Relaxed crystal structures

Cs2KMoF6 (Fm-3m), relaxed in r2SCAN+U:
{"group": "Fm-3m", "cell": {"a": 9.221}, "sites": [["Cs", "8c", 0.25, 0.25, 0.25], ["K", "4a", 0, 0, 0], ["Mo", "4b", 0.5, 0.5, 0.5], ["F", "24e", 0.2759, 0, 0]]}

CsMoF3 (P4/mmm), relaxed in r2SCAN+U:
{"group": "P4/mmm", "cell": {"a": 4.289, "c": 5.218}, "sites": [["Cs", "1d", 0.5, 0.5, 0.5], ["Mo", "1a", 0, 0, 0], ["F", "2f", 0, 0.5, 0], ["F", "1b", 0, 0, 0.5]]}

CsPdMoF6 (Imma), relaxed in r2SCAN+U:
{"group": "Imma", "cell": {"a": 7.629, "b": 7.782, "c": 10.896}, "sites": [["Cs", "4e", 0, 0.25, 0.6179], ["Mo", "4a", 0, 0, 0], ["Pd", "4c", 0.25, 0.25, 0.25], ["F", "4e", 0, 0.25, -0.0662], ["F", "4e", 0, 0.25, 0.34], ["F", "16j", 0.196, 0.0367, 0.1247]]}

MoTcF7 (C2), relaxed in r2SCAN+U:
{"group": "C2", "cell": {"a": 16.566, "b": 5.18, "c": 5.676, "beta": 88.94}, "sites": [["Mo", "4c", 0.1176, 0, 0.0305], ["Tc", "4c", 0.1151, 0.493, 0.5308], ["F", "2a", 0, 0.8487, 0], ["F", "2b", 0, 0.6266, 0.5], ["F", "4c", 0.2198, 0.1682, 0.0617], ["F", "4c", 0.2168, 0.3589, 0.5574], ["F", "4c", 0.0816, 0.1925, 0.3437], ["F", "4c", 0.1384, 0.803, 0.7128], ["F", "4c", 0.1406, 0.6772, 0.2401], ["F", "4c", 0.0809, 0.3148, 0.8219]]}

Cs3Mo2F9 (R3m), relaxed in r2SCAN+U:
{"group": "R3m", "cell": {"a": 6.417, "c": 23.568}, "sites": [["Cs", "3a", 0, 0, 0.667], ["Cs", "3a", 0, 0, 0.2151], ["Cs", "3a", 0, 0, 0.4587], ["Mo", "3a", 0, 0, 0.0527], ["Mo", "3a", 0, 0, 0.933], ["F", "9b", 0.1473, 0.8527, -0.0072], ["F", "9b", 0.8519, 0.1481, 0.1005], ["F", "9b", 0.8432, 0.1568, 0.891]]}

KPdMoF6 (P4/nmm), relaxed in r2SCAN+U:
{"group": "P4/nmm", "origin": 1, "cell": {"a": 5.93, "c": 8.5}, "sites": [["K", "2c", 0, 0.5, 0.1989], ["Pd", "2a", 0, 0, 0], ["Mo", "2b", 0, 0, 0.5], ["F", "4d", 0.25, 0.25, 0], ["F", "4e", 0.25, 0.25, 0.5], ["F", "4f", 0, 0, 0.2609]]}

KMo2TeF5 (P4/mmm), relaxed in r2SCAN+U:
{"group": "P4/mmm", "cell": {"a": 4.159, "c": 10.055}, "sites": [["K", "1c", 0.5, 0.5, 0], ["Mo", "2g", 0, 0, 0.2271], ["Te", "1b", 0, 0, 0.5], ["F", "1a", 0, 0, 0], ["F", "4i", 0, 0.5, 0.193]]}

AlMoF6 (C2/m), relaxed in r2SCAN+U:
{"group": "C2/m", "cell": {"a": 9.596, "b": 2.931, "c": 7.684, "beta": 113.99}, "sites": [["Mo", "2a", 0, 0, 0], ["Al", "2c", 0, 0, 0.5], ["F", "4i", 0.0026, 0, 0.2692], ["F", "4i", 0.1643, 0.5, 0.0841], ["F", "4i", 0.1317, 0.5, 0.5681]]}

NbMoF6 (P4/mmm), relaxed in r2SCAN+U:
{"group": "P4/mmm", "cell": {"a": 5.852, "c": 4.101}, "sites": [["Mo", "1a", 0, 0, 0], ["Nb", "1c", 0.5, 0.5, 0], ["F", "4j", 0.2485, 0.2485, 0], ["F", "1b", 0, 0, 0.5], ["F", "1d", 0.5, 0.5, 0.5]]}

MoTcF6 (P4/mmm), relaxed in r2SCAN+U:
{"group": "P4/mmm", "cell": {"a": 5.745, "c": 4.084}, "sites": [["Mo", "1a", 0, 0, 0], ["Tc", "1c", 0.5, 0.5, 0], ["F", "4j", 0.2532, 0.2532, 0], ["F", "1b", 0, 0, 0.5], ["F", "1d", 0.5, 0.5, 0.5]]}

WMoF6 (P21/c), relaxed in r2SCAN+U:
{"group": "P2_1/c", "cell": {"a": 7.736, "b": 5.171, "c": 5.755, "beta": 81.37}, "sites": [["Mo", "2a", 0, 0, 0], ["W", "2b", 0.5, 0, 0], ["F", "4e", 0.2502, 0.142, -0.0079], ["F", "4e", 0.9295, 0.1811, 0.3199], ["F", "4e", 0.5722, 0.323, 0.1766]]}

WMoF6 (P4/mmm), relaxed in HSE06:
{"group": "P4/mmm", "cell": {"a": 4.089, "c": 8.175}, "sites": [["Mo", "1a", 0, 0, 0], ["W", "1b", 0, 0, 0.5], ["F", "2f", 0, 0.5, 0], ["F", "2e", 0, 0.5, 0.5], ["F", "2g", 0, 0, 0.2494]]}
